Relaxed structures from a DFT study of the Σ3 (112)[1-10] symmetric tilt grain boundary in diamond-cubic Si

They can include metastable forms and reference structures, such as a clean host or a free molecule. Learned potentials proposed many of the starting structures, and made any amorphous part.

One form of the boundary (Si112), relaxed in r2SCAN:
112
Lattice="7.6993 0 0 3.8497 9.4297 0 0 0 31.8957" pbc="T T T"
Si 8.685 8.608 0.637
Si 4.807 6.246 0.674
Si 8.669 6.258 0.653
Si 4.79 8.596 0.736
Si 2.873 3.122 1.682
Si 6.753 3.127 1.679
Si 2.878 5.488 1.796
Si 6.747 5.495 1.787
Si 4.815 2.312 2.705
Si 0.961 2.271 2.754
Si 8.679 9.399 2.845
Si 4.803 9.369 3
Si 2.855 6.297 4.037
Si 6.769 6.298 4.03
Si 6.813 8.663 4.097
Si 10.517 8.661 4.122
Si 4.812 3.197 4.833
Si 8.661 3.006 4.939
Si 8.66 5.366 5.075
Si 4.813 5.516 5.054
Si 2.964 2.435 6.059
Si 6.659 2.434 6.061
Si 3.577 0.145 6.259
Si 6.042 0.145 6.268
Si 8.66 5.284 7.413
Si 4.811 5.437 7.404
Si 2.932 4.036 7.815
Si 6.689 4.036 7.814
Si 6.839 8.616 8.372
Si 10.477 8.613 8.374
Si 4.81 7.398 8.732
Si 8.657 7.161 8.785
Si 3.581 0.816 10.019
Si 6.035 0.817 10.01
Si 2.953 3.113 9.969
Si 6.668 3.112 9.965
Si 8.658 3.853 11.026
Si 8.658 6.252 10.982
Si 4.814 6.438 10.96
Si 4.813 4.058 11.065
Si 6.762 7.097 12.115
Si 10.559 7.096 12.101
Si 2.97 0.023 12.176
Si 6.658 0.022 12.153
Si 0.954 0.795 13.195
Si 4.816 3.208 13.281
Si 8.658 3.152 13.268
Si 4.826 0.838 13.371
Si 2.883 6.311 14.312
Si 6.741 6.317 14.331
Si 2.878 3.959 14.379
Si 6.746 3.962 14.393
Si 4.802 7.09 15.419
Si 8.671 7.106 15.426
Si 0.942 0.021 15.461
Si 4.832 0.037 15.573
Si 2.864 0.821 16.584
Si 2.88 3.171 16.6
Si 6.742 3.183 16.622
Si 6.759 0.834 16.684
Si 4.796 6.302 17.627
Si 8.676 6.307 17.63
Si 4.802 3.934 17.735
Si 8.671 3.942 17.744
Si 6.734 7.118 18.653
Si 10.588 7.158 18.702
Si 2.87 0.031 18.793
Si 6.746 0.061 18.948
Si 4.736 0.767 20.045
Si 4.78 3.132 19.978
Si 8.694 3.133 19.985
Si 1.032 0.768 20.07
Si 6.737 6.233 20.781
Si 2.888 6.423 20.887
Si 6.736 3.914 21.002
Si 2.889 4.063 21.023
Si 4.89 6.996 22.009
Si 8.585 6.995 22.007
Si 5.507 9.285 22.216
Si 7.972 9.285 22.207
Si 6.738 3.993 23.352
Si 2.889 4.146 23.361
Si 4.859 5.394 23.762
Si 8.617 5.394 23.763
Si 1.072 0.817 24.322
Si 4.71 0.813 24.32
Si 6.738 2.032 24.68
Si 2.892 2.269 24.733
Si 4.881 6.318 25.913
Si 8.596 6.317 25.917
Si 5.514 8.613 25.958
Si 7.968 8.614 25.967
Si 6.735 2.991 26.908
Si 2.891 3.178 26.929
Si 6.736 5.372 27.013
Si 2.89 5.577 26.974
Si 0.99 2.334 28.049
Si 4.787 2.333 28.062
Si 4.891 9.408 28.101
Si 8.579 9.406 28.123
Si 10.595 8.635 29.143
Si 6.733 6.222 29.229
Si 2.891 6.277 29.216
Si 6.723 8.592 29.319
Si 4.808 3.113 30.279
Si 8.666 3.119 30.259
Si 4.803 5.468 30.341
Si 8.671 5.471 30.327
Si 2.878 2.324 31.374
Si 6.747 2.34 31.367
Si 10.607 9.409 31.409
Si 6.717 9.393 31.521

One form of the boundary (Si112), relaxed in r2SCAN:
112
Lattice="7.6993 0 0 3.8497 9.4297 0 0 0 31.8741" pbc="T T T"
Si 4.818 6.251 0.606
Si 8.653 6.255 0.58
Si 8.637 8.604 0.56
Si 4.835 8.602 0.667
Si 2.875 3.124 1.593
Si 6.747 3.129 1.625
Si 2.877 5.493 1.712
Si 6.745 5.493 1.731
Si 4.804 2.298 2.632
Si 0.968 2.282 2.679
Si 8.642 9.388 2.771
Si 4.822 9.379 2.933
Si 2.856 6.298 3.956
Si 6.768 6.301 3.97
Si 10.512 8.664 4.025
Si 6.804 8.665 4.058
Si 4.808 3.176 4.761
Si 8.667 3.023 4.861
Si 8.665 5.388 5.018
Si 4.81 5.491 4.966
Si 2.952 2.434 5.992
Si 6.675 2.432 5.979
Si 3.573 0.147 6.21
Si 6.06 0.143 6.194
Si 4.813 5.324 7.305
Si 8.665 5.388 7.362
Si 2.882 4.034 7.745
Si 6.746 4.033 7.736
Si 6.748 8.617 8.303
Si 10.587 8.614 8.29
Si 4.818 7.256 8.575
Si 8.666 7.295 8.788
Si 2.207 0.812 9.924
Si 7.427 0.813 9.907
Si 2.834 3.11 9.896
Si 6.795 3.109 9.886
Si 4.816 6.308 10.819
Si 4.817 3.889 10.934
Si 8.661 4.015 11.006
Si 8.662 6.375 10.967
Si 2.933 7.097 12.021
Si 6.695 7.096 12.033
Si 2.807 0.024 12.088
Si 6.812 0.024 12.06
Si 4.821 0.811 13.1
Si 4.817 3.173 13.178
Si 8.658 3.181 13.216
Si 0.947 0.817 13.294
Si 2.906 6.312 14.231
Si 6.72 6.314 14.249
Si 2.897 3.96 14.296
Si 6.728 3.959 14.314
Si 8.671 7.095 15.317
Si 4.833 0.028 15.368
Si 4.805 7.097 15.365
Si 0.943 0.026 15.497
Si 2.912 0.826 16.498
Si 2.896 3.175 16.517
Si 6.731 3.178 16.543
Si 6.714 0.828 16.604
Si 8.674 6.306 17.53
Si 8.672 3.937 17.649
Si 4.802 6.301 17.562
Si 4.804 3.936 17.668
Si 6.745 7.131 18.569
Si 10.581 7.147 18.616
Si 2.907 0.042 18.708
Si 6.727 0.051 18.87
Si 4.781 3.129 19.907
Si 8.693 3.132 19.893
Si 1.037 0.766 19.962
Si 4.745 0.765 19.995
Si 6.741 6.254 20.698
Si 2.882 6.407 20.798
Si 6.739 3.939 20.903
Si 2.884 4.041 20.955
Si 4.874 6.997 21.916
Si 8.597 6.996 21.929
Si 5.489 9.287 22.131
Si 7.976 9.282 22.148
Si 6.736 4.106 23.243
Si 2.884 4.041 23.299
Si 4.803 5.397 23.673
Si 8.667 5.396 23.682
Si 0.962 0.816 24.227
Si 4.801 0.813 24.24
Si 6.731 2.174 24.512
Si 2.883 2.134 24.725
Si 4.754 6.32 25.823
Si 8.715 6.32 25.833
Si 4.122 8.617 25.844
Si 9.342 8.618 25.861
Si 6.733 3.122 26.756
Si 2.887 3.055 26.904
Si 2.888 5.415 26.943
Si 6.732 5.541 26.871
Si 4.854 2.334 27.97
Si 8.616 2.333 27.958
Si 4.737 9.406 27.997
Si 8.742 9.406 28.025
Si 6.728 8.619 29.037
Si 6.732 6.257 29.115
Si 2.891 6.248 29.153
Si 10.602 8.612 29.231
Si 4.829 3.116 30.186
Si 8.643 3.118 30.168
Si 8.652 5.47 30.234
Si 4.821 5.471 30.251
Si 2.878 2.334 31.254
Si 6.744 2.332 31.302
Si 6.716 9.401 31.305
Si 10.606 9.404 31.434

The boundary's supercell (Si224), relaxed in r2SCAN:
224
Lattice="11.549 9.4297 0 -3.8497 9.4297 0 0 0 31.8957" pbc="T T T"
Si 0.986 8.604 0.636
Si 8.685 8.604 0.636
Si 4.808 6.243 0.673
Si 0.969 6.255 0.652
Si -2.907 8.593 0.733
Si 4.792 8.592 0.734
Si 4.819 15.684 0.652
Si 8.657 15.673 0.673
Si -0.946 3.124 1.679
Si 2.875 3.12 1.682
Si 6.724 12.55 1.682
Si 2.904 12.554 1.679
Si -0.952 5.491 1.785
Si 2.879 5.485 1.795
Si 2.898 14.921 1.785
Si 6.729 14.915 1.795
Si 0.966 11.74 2.706
Si 8.666 11.739 2.706
Si 0.963 2.271 2.753
Si 0.98 9.397 2.845
Si 8.679 9.396 2.845
Si 4.813 11.701 2.753
Si -2.895 9.369 2.999
Si 4.804 9.368 2.999
Si -0.93 6.297 4.029
Si 2.858 6.297 4.035
Si 6.769 6.297 4.029
Si 6.708 15.727 4.036
Si -0.887 8.663 4.095
Si 2.82 8.662 4.12
Si 6.812 8.662 4.095
Si 10.52 8.662 4.12
Si 0.963 12.628 4.833
Si 8.663 12.628 4.833
Si 0.962 3.009 4.937
Si 4.812 12.439 4.937
Si 0.962 5.369 5.073
Si 4.814 5.517 5.054
Si 4.812 14.798 5.073
Si 8.664 14.947 5.053
Si 2.962 2.44 6.057
Si 2.812 11.869 6.058
Si 6.812 11.87 6.057
Si 10.511 11.869 6.059
Si -0.273 9.579 6.257
Si 2.194 9.58 6.266
Si 7.426 9.58 6.257
Si 9.894 9.58 6.266
Si 0.961 5.291 7.411
Si 4.812 5.442 7.404
Si 4.811 14.721 7.411
Si 8.662 14.871 7.403
Si -1.007 4.044 7.811
Si 2.93 4.043 7.812
Si 2.843 13.473 7.811
Si 6.78 13.473 7.813
Si -0.862 8.623 8.373
Si 2.78 8.62 8.375
Si 6.837 8.623 8.373
Si 10.479 8.62 8.376
Si -2.889 7.405 8.731
Si 4.81 7.405 8.732
Si 0.958 7.168 8.785
Si 8.657 7.169 8.786
Si -1.029 3.121 9.965
Si 2.951 3.122 9.969
Si -0.27 10.253 10.02
Si 2.187 10.254 10.011
Si 7.429 10.253 10.02
Si 9.886 10.254 10.012
Si 2.82 12.551 9.965
Si 6.801 12.551 9.969
Si 0.959 3.862 11.026
Si 0.958 6.261 10.984
Si 4.813 6.447 10.96
Si 4.809 13.292 11.026
Si 4.808 15.691 10.984
Si 8.663 15.876 10.96
Si 4.813 4.066 11.062
Si 8.663 13.495 11.062
Si -0.939 7.104 12.115
Si 2.861 7.103 12.103
Si 6.76 7.104 12.116
Si 6.711 16.533 12.103
Si -0.883 9.46 12.177
Si 2.811 9.459 12.155
Si 6.817 9.46 12.177
Si 10.51 9.459 12.155
Si 0.954 0.803 13.195
Si 4.803 10.233 13.195
Si 0.958 3.161 13.269
Si 0.965 12.644 13.279
Si 4.808 12.59 13.268
Si 8.665 12.644 13.279
Si 0.976 10.273 13.37
Si 8.675 10.273 13.37
Si -0.959 6.322 14.332
Si 2.882 6.317 14.314
Si 6.74 6.322 14.333
Si 6.732 15.746 14.313
Si -0.954 3.968 14.392
Si 2.878 3.965 14.378
Si 2.895 13.397 14.391
Si 6.727 13.394 14.378
Si -2.898 7.095 15.419
Si 0.971 7.111 15.426
Si 4.802 7.096 15.419
Si 8.67 7.111 15.426
Si -2.908 9.456 15.462
Si 4.791 9.456 15.462
Si 0.98 9.471 15.572
Si 8.679 9.471 15.572
Si -0.958 3.186 16.621
Si 2.88 3.175 16.6
Si -0.986 10.256 16.583
Si 6.713 10.256 16.583
Si 2.891 12.616 16.621
Si 6.73 12.605 16.6
Si 2.907 10.267 16.681
Si 10.607 10.267 16.681
Si 0.975 6.31 17.63
Si 4.795 6.306 17.627
Si 4.825 15.739 17.63
Si 8.645 15.735 17.627
Si 0.97 3.944 17.743
Si 4.801 3.938 17.733
Si 4.82 13.374 17.742
Si 8.651 13.368 17.733
Si -0.966 7.12 18.654
Si 6.733 7.12 18.654
Si 2.887 7.158 18.701
Si 6.737 16.588 18.701
Si -0.98 9.463 18.793
Si 6.719 9.463 18.793
Si 2.895 9.491 18.947
Si 10.594 9.491 18.947
Si 0.992 3.133 19.983
Si 0.887 10.197 20.043
Si 8.587 10.197 20.043
Si 0.931 12.562 19.977
Si 4.841 12.562 19.983
Si 8.63 12.562 19.977
Si -2.821 10.198 20.068
Si 4.879 10.198 20.068
Si -0.963 6.231 20.781
Si 6.736 6.231 20.781
Si 2.888 6.421 20.885
Si 6.737 15.85 20.884
Si -0.964 3.913 21.001
Si 2.887 4.061 21.021
Si 2.885 13.343 21.001
Si 6.737 13.49 21.021
Si -2.812 6.99 22.006
Si 0.887 6.989 22.005
Si 4.888 6.99 22.006
Si 4.737 16.419 22.005
Si -2.194 9.279 22.214
Si 0.273 9.28 22.205
Si 5.505 9.28 22.214
Si 7.973 9.28 22.205
Si -0.962 3.988 23.351
Si 2.888 4.138 23.359
Si 2.888 13.418 23.352
Si 6.738 13.568 23.359
Si 0.919 5.386 23.761
Si 4.857 5.386 23.759
Si 4.769 14.816 23.76
Si 8.706 14.816 23.759
Si -2.779 10.24 24.323
Si 0.862 10.236 24.321
Si 4.92 10.24 24.323
Si 8.561 10.237 24.321
Si 2.889 11.455 24.68
Si 10.588 11.455 24.679
Si -0.957 11.691 24.733
Si 6.742 11.691 24.733
Si 0.899 6.308 25.917
Si 4.879 6.309 25.913
Si 4.748 15.737 25.917
Si 8.728 15.739 25.913
Si -2.187 8.605 25.959
Si 0.27 8.607 25.968
Si 5.512 8.605 25.959
Si 7.97 8.606 25.968
Si -0.964 2.983 26.907
Si 2.892 3.168 26.932
Si 2.886 12.413 26.908
Si 6.741 12.598 26.932
Si -0.963 5.364 27.01
Si 2.89 5.568 26.974
Si 2.886 14.794 27.01
Si 6.74 14.998 26.974
Si 0.988 2.327 28.051
Si -2.811 9.401 28.103
Si 0.883 9.399 28.125
Si 4.888 9.401 28.103
Si 8.582 9.399 28.125
Si 0.939 11.755 28.064
Si 4.838 11.756 28.051
Si 8.638 11.755 28.063
Si 2.896 8.626 29.143
Si 6.745 18.056 29.143
Si -0.965 6.215 29.227
Si 6.734 6.215 29.226
Si 2.892 6.269 29.216
Si 6.741 15.699 29.216
Si -0.976 8.586 29.317
Si 6.723 8.586 29.318
Si 0.967 3.113 30.261
Si 0.972 5.465 30.326
Si 4.804 5.462 30.339
Si 0.96 12.538 30.281
Si 4.817 12.543 30.261
Si 8.659 12.537 30.28
Si 4.822 14.894 30.326
Si 8.654 14.892 30.339
Si -0.952 2.334 31.367
Si 2.908 9.403 31.41
Si 10.607 9.404 31.41
Si -0.971 11.749 31.374
Si 6.729 11.748 31.374
Si 2.898 11.764 31.367
Si -0.98 9.389 31.52
Si 6.719 9.388 31.52

The cleaved cell (Si112, net moment 0.5 μB), relaxed in r2SCAN with forces of up to 0.25 eV/Å left:
112
Lattice="7.6993 0 0 3.8497 9.4297 0 0 0 44.8957" pbc="T T F"
Si 2.911 4.407 7.327
Si 6.721 4.394 7.302
Si 4.822 5.662 7.634
Si 8.661 7.826 7.588
Si 8.659 5.598 7.718
Si 6.766 9.069 7.687
Si 10.558 9.064 7.679
Si 4.814 7.886 7.972
Si 6.685 3.242 9.34
Si 3.604 0.985 9.436
Si 6.025 0.989 9.421
Si 2.946 3.24 9.354
Si 8.664 6.189 10.146
Si 4.82 6.417 10.173
Si 8.662 3.829 10.465
Si 4.82 4.067 10.502
Si 6.785 7.091 11.287
Si 10.55 7.09 11.273
Si 2.971 0.019 11.506
Si 6.672 0.019 11.478
Si 0.96 0.747 12.546
Si 4.835 0.78 12.722
Si 4.823 3.147 12.663
Si 8.663 3.095 12.664
Si 2.881 6.293 13.528
Si 6.756 6.298 13.549
Si 2.886 3.937 13.721
Si 6.751 3.939 13.738
Si 4.809 7.045 14.665
Si 8.678 7.059 14.693
Si 4.798 9.4 14.794
Si 8.689 9.409 14.91
Si 2.872 0.786 15.901
Si 2.888 3.142 15.931
Si 6.766 0.796 16.004
Si 6.749 3.152 15.955
Si 4.804 6.259 16.892
Si 8.683 6.262 16.908
Si 4.808 3.895 17.063
Si 8.678 3.9 17.074
Si 6.739 7.078 17.933
Si 10.597 7.116 17.98
Si 6.726 9.421 18.103
Si 6.753 0.018 18.26
Si 4.786 3.089 19.297
Si 8.701 3.088 19.306
Si 1.038 0.725 19.382
Si 4.743 0.725 19.355
Si 6.742 6.19 20.068
Si 2.897 6.378 20.172
Si 6.742 3.872 20.316
Si 2.896 4.019 20.338
Si 4.897 6.954 21.3
Si 8.593 6.954 21.292
Si 5.516 9.242 21.52
Si 7.978 9.244 21.51
Si 6.745 3.957 22.664
Si 2.896 4.11 22.672
Si 4.866 5.358 23.062
Si 8.625 5.359 23.057
Si 1.077 0.781 23.621
Si 4.718 0.78 23.618
Si 6.746 1.994 23.991
Si 2.898 2.231 24.045
Si 4.888 6.282 25.215
Si 8.604 6.281 25.211
Si 5.525 8.578 25.246
Si 7.975 8.579 25.253
Si 6.743 2.954 26.224
Si 2.895 3.137 26.247
Si 6.747 5.335 26.31
Si 2.895 5.536 26.269
Si 0.994 2.298 27.378
Si 4.793 2.298 27.384
Si 4.901 9.372 27.384
Si 8.59 9.372 27.402
Si 10.604 8.595 28.407
Si 2.895 6.239 28.51
Si 6.741 6.184 28.525
Si 6.737 8.554 28.593
Si 4.81 3.08 29.609
Si 8.668 3.081 29.601
Si 4.807 5.436 29.637
Si 8.678 5.435 29.631
Si 2.885 2.285 30.718
Si 6.741 2.295 30.707
Si 10.619 9.369 30.657
Si 6.73 9.357 30.784
Si 8.705 8.589 31.784
Si 4.809 6.219 31.864
Si 8.67 6.231 31.855
Si 4.798 8.576 31.876
Si 2.859 3.077 32.941
Si 6.732 3.075 32.933
Si 2.89 5.431 32.98
Si 6.736 5.431 32.963
Si 4.791 2.325 34.046
Si 8.672 9.382 33.992
Si 0.943 2.285 34.075
Si 4.811 9.357 34.115
Si 2.687 6.2 35.249
Si 6.879 6.229 35.216
Si 10.566 8.546 35.17
Si 6.788 8.581 35.161
Si 4.795 5.417 35.773
Si 8.568 3.109 36.289
Si 4.876 3.178 36.322
Si 8.623 5.467 36.645
Si 5.816 0.442 36.843
Si 2.906 2.098 36.827
Si 7.396 9.402 37.306
Si 6.708 2.398 37.594

The cleaved cell (Si112), relaxed in r2SCAN with forces of up to 0.19 eV/Å left:
112
Lattice="7.6993 0 0 3.8497 9.4297 0 0 0 44.8957" pbc="T T F"
Si 8.644 7.927 6.893
Si 4.793 5.593 6.984
Si 8.644 5.616 7.555
Si 2.993 4.693 8.11
Si 6.595 4.69 8.103
Si 6.861 8.543 8.474
Si 10.429 8.536 8.469
Si 4.799 7.278 8.682
Si 8.642 7.271 9.281
Si 2.928 3.174 9.888
Si 6.668 3.172 9.88
Si 3.583 0.859 9.965
Si 6.008 0.857 9.952
Si 8.645 3.822 11.034
Si 4.801 4.076 11.04
Si 4.8 6.447 10.954
Si 8.645 6.176 11.285
Si 6.649 0.069 12.13
Si 2.954 0.07 12.155
Si 6.698 7.136 12.18
Si 10.597 7.135 12.166
Si 0.94 0.801 13.217
Si 8.644 3.149 13.288
Si 4.803 3.226 13.267
Si 4.814 0.86 13.362
Si 2.869 3.986 14.377
Si 6.728 3.989 14.392
Si 2.892 6.343 14.367
Si 6.706 6.348 14.387
Si 0.929 0.035 15.486
Si 4.789 7.107 15.5
Si 8.658 7.129 15.451
Si 4.819 0.06 15.572
Si 2.855 0.845 16.595
Si 2.871 3.195 16.605
Si 6.725 3.206 16.627
Si 6.742 0.855 16.695
Si 4.783 6.318 17.691
Si 8.662 6.331 17.655
Si 4.788 3.951 17.756
Si 8.657 3.964 17.751
Si 6.727 7.14 18.692
Si 10.568 7.179 18.739
Si 2.86 0.055 18.807
Si 6.73 0.084 18.962
Si 4.766 3.151 19.999
Si 8.679 3.155 19.995
Si 1.018 0.791 20.082
Si 4.723 0.788 20.066
Si 6.727 6.254 20.817
Si 2.869 6.443 20.921
Si 6.723 3.932 21.024
Si 2.872 4.08 21.044
Si 4.874 7.015 22.034
Si 8.571 7.015 22.044
Si 5.492 9.307 22.228
Si 7.955 9.307 22.225
Si 6.723 4.008 23.379
Si 2.872 4.158 23.383
Si 4.841 5.407 23.784
Si 8.605 5.407 23.792
Si 1.053 0.837 24.333
Si 4.692 0.836 24.336
Si 6.722 2.046 24.707
Si 2.873 2.287 24.768
Si 4.86 6.328 25.937
Si 8.585 6.33 25.945
Si 5.497 8.625 25.953
Si 7.948 8.628 25.964
Si 6.72 3.003 26.94
Si 2.869 3.191 26.974
Si 6.72 5.382 27.026
Si 2.875 5.591 27.017
Si 0.968 2.344 28.101
Si 4.77 2.348 28.101
Si 4.868 9.419 28.089
Si 8.56 9.421 28.113
Si 10.573 8.654 29.127
Si 6.718 6.227 29.234
Si 2.872 6.295 29.266
Si 6.702 8.597 29.289
Si 4.792 3.132 30.325
Si 8.642 3.127 30.328
Si 4.804 5.486 30.373
Si 8.638 5.479 30.365
Si 6.727 0.002 31.379
Si 2.869 2.325 31.426
Si 6.713 2.369 31.456
Si 6.688 9.399 31.471
Si 8.65 8.6 32.455
Si 4.823 6.274 32.601
Si 8.641 6.25 32.595
Si 4.763 8.629 32.576
Si 2.859 3.12 33.643
Si 6.722 3.161 33.698
Si 2.887 5.478 33.665
Si 6.735 5.54 33.834
Si 8.676 9.361 34.653
Si 0.913 0.021 34.792
Si 4.785 2.325 34.767
Si 8.648 2.366 34.795
Si 2.842 6.263 35.881
Si 10.533 8.612 35.878
Si 6.73 8.771 35.886
Si 6.475 6.369 36.159
Si 8.497 5.299 36.481
Si 8.838 3.091 37.048
Si 4.703 3.269 36.999
Si 4.097 0.988 37.207
Si 6.715 2.222 37.44
Si 4.527 5.611 37.406
Si 6.128 0.096 38.003
